Relaxed surfaces of Sb2OSe2 (C2/m)

Miller indices refer to the conventional cell with roughly a = 11.6 Å, b = 4.2 Å, c = 10.7 Å, beta = 102.0°. A slab's termination, or an adsorbate's site, needn't be the most stable one. Unless it was free, the lattice is the bulk crystal's, which may come from another functional.

A (100) slab (6 O, 12 Sb and 12 Se atoms), relaxed in r2SCAN+rVV10:
30
Lattice="4.1017 0 0 0 10.4604 0 0 0 28.8626" pbc="T T F"
Se 0 7.44 7.1
Sb 2.051 5.51 7.399
Se 0 3.427 7.834
Sb 2.051 0.582 8.328
O 0 0.052 8.766
O 2.051 9.141 9.009
Sb 0 8.609 9.446
Se 2.051 5.773 9.952
Sb 0 3.687 10.385
Se 2.051 1.751 10.673
Se 2.051 8.765 12.633
Sb 0 6.837 12.928
Se 2.051 4.754 13.37
Sb 0 1.916 13.879
O 2.051 1.389 14.333
O 0 0.005 14.529
Sb 2.051 9.938 14.983
Se 0 7.1 15.492
Sb 2.051 5.017 15.934
Se 0 3.089 16.23
Se 0 10.103 18.19
Sb 2.051 8.167 18.478
Se 0 6.081 18.911
Sb 2.051 3.245 19.417
O 0 2.713 19.854
O 2.051 1.342 20.097
Sb 0 0.812 20.534
Se 2.051 8.427 21.028
Sb 0 6.344 21.463
Se 2.051 4.414 21.763

A (100) slab (8 O, 16 Sb and 16 Se atoms), relaxed in r2SCAN+rVV10 with the first 14 atoms held:
40
Lattice="4.1017 0 0 0 10.4604 0 0 0 34.264" pbc="T T F"
Sb 0 1.959 13.924
O 2.051 1.411 14.421
O 0 10.443 14.441
Sb 2.051 9.895 14.939
Se 0 7.131 15.48
Sb 2.051 5.046 15.972
Se 0 3.113 16.321
Se 0 10.135 17.943
Sb 2.051 8.201 18.292
Se 0 6.116 18.784
Sb 2.051 3.352 19.325
O 2.051 1.376 19.843
O 0 2.805 19.823
Sb 0 0.828 20.34
Se 0 7.452 7.1
Sb 2.051 5.522 7.41
Se 0 3.439 7.857
Sb 2.051 0.604 8.351
O 0 0.068 8.781
O 2.051 9.157 9.012
Sb 0 8.621 9.448
Se 2.051 5.79 9.961
Sb 0 3.705 10.405
Se 2.051 1.767 10.704
Se 2.051 8.744 12.579
Sb 0 6.826 12.918
Se 2.051 4.747 13.406
Se 2.051 8.5 20.858
Sb 0 6.422 21.346
Se 2.051 4.504 21.685
Se 2.051 1.02 23.56
Sb 0 9.543 23.859
Se 2.051 7.458 24.303
Sb 0 4.627 24.816
O 2.051 4.09 25.252
O 0 2.72 25.483
Sb 2.051 2.183 25.913
Se 0 9.809 26.407
Sb 2.051 7.726 26.854
Se 0 5.795 27.164
